Relaxed structures from a DFT study of Co on Ru's site in RuAl (Pm-3m)

They can include metastable forms and reference structures, such as a clean host or a free molecule. Learned potentials proposed many of the starting structures, and made any amorphous part.

A periodic cell (Al64CoRu63, net moment 0.5 μB), relaxed in r2SCAN:
128
Lattice="11.9309 0 0 0 11.9309 0 0 0 11.9309" pbc="T T T"
Co 0 0 0
Ru 2.962 0 0
Ru 5.965 0 0
Ru 8.969 0 0
Ru 0 2.962 0
Ru 2.978 2.978 0
Ru 5.965 2.983 0
Ru 8.953 2.978 0
Ru 0 5.965 0
Ru 2.983 5.965 0
Ru 5.965 5.965 0
Ru 8.948 5.965 0
Ru 5.965 8.948 0
Ru 0 8.969 0
Ru 2.978 8.953 0
Ru 8.953 8.953 0
Al 1.478 1.478 1.478
Al 4.472 1.488 1.488
Al 7.459 1.488 1.488
Al 10.453 1.478 1.478
Al 1.488 4.472 1.488
Al 4.472 4.472 1.49
Al 7.459 4.472 1.49
Al 10.443 4.472 1.488
Al 1.488 7.459 1.488
Al 4.472 7.459 1.49
Al 7.459 7.459 1.49
Al 10.443 7.459 1.488
Al 4.472 10.443 1.488
Al 7.459 10.443 1.488
Al 1.478 10.453 1.478
Al 10.453 10.453 1.478
Ru 0 0 2.962
Ru 2.978 0 2.978
Ru 5.965 0 2.983
Ru 8.953 0 2.978
Ru 0 2.978 2.978
Ru 2.98 2.98 2.98
Ru 5.965 2.981 2.981
Ru 8.951 2.98 2.98
Ru 0 5.965 2.983
Ru 2.981 5.965 2.981
Ru 5.965 5.965 2.981
Ru 8.95 5.965 2.981
Ru 5.965 8.95 2.981
Ru 0 8.953 2.978
Ru 2.98 8.951 2.98
Ru 8.951 8.951 2.98
Al 1.488 1.488 4.472
Al 4.472 1.49 4.472
Al 7.459 1.49 4.472
Al 10.443 1.488 4.472
Al 1.49 4.472 4.472
Al 4.473 4.473 4.473
Al 7.458 4.473 4.473
Al 10.441 4.472 4.472
Al 1.49 7.459 4.472
Al 4.473 7.458 4.473
Al 7.458 7.458 4.473
Al 10.441 7.459 4.472
Al 1.488 10.443 4.472
Al 4.472 10.441 4.472
Al 7.459 10.441 4.472
Al 10.443 10.443 4.472
Ru 0 0 5.965
Ru 2.983 0 5.965
Ru 5.965 0 5.965
Ru 8.948 0 5.965
Ru 0 2.983 5.965
Ru 2.981 2.981 5.965
Ru 5.965 2.981 5.965
Ru 8.95 2.981 5.965
Ru 0 5.965 5.965
Ru 2.981 5.965 5.965
Ru 5.965 5.965 5.965
Ru 8.949 5.965 5.965
Ru 0 8.948 5.965
Ru 2.981 8.95 5.965
Ru 5.965 8.949 5.965
Ru 8.95 8.95 5.965
Al 1.488 1.488 7.459
Al 4.472 1.49 7.459
Al 7.459 1.49 7.459
Al 10.443 1.488 7.459
Al 1.49 4.472 7.459
Al 4.473 4.473 7.458
Al 7.458 4.473 7.458
Al 10.441 4.472 7.459
Al 1.49 7.459 7.459
Al 4.473 7.458 7.458
Al 7.458 7.458 7.458
Al 10.441 7.459 7.459
Al 1.488 10.443 7.459
Al 4.472 10.441 7.459
Al 7.459 10.441 7.459
Al 10.443 10.443 7.459
Ru 5.965 0 8.948
Ru 5.965 2.981 8.95
Ru 0 5.965 8.948
Ru 2.981 5.965 8.95
Ru 5.965 5.965 8.949
Ru 8.95 5.965 8.95
Ru 5.965 8.95 8.95
Ru 0 0 8.969
Ru 2.978 0 8.953
Ru 8.953 0 8.953
Ru 0 2.978 8.953
Ru 2.98 2.98 8.951
Ru 8.951 2.98 8.951
Ru 0 8.953 8.953
Ru 2.98 8.951 8.951
Ru 8.951 8.951 8.951
Al 4.472 1.488 10.443
Al 7.459 1.488 10.443
Al 1.488 4.472 10.443
Al 4.472 4.472 10.441
Al 7.459 4.472 10.441
Al 10.443 4.472 10.443
Al 1.488 7.459 10.443
Al 4.472 7.459 10.441
Al 7.459 7.459 10.441
Al 10.443 7.459 10.443
Al 4.472 10.443 10.443
Al 7.459 10.443 10.443
Al 1.478 1.478 10.453
Al 10.453 1.478 10.453
Al 1.478 10.453 10.453
Al 10.453 10.453 10.453
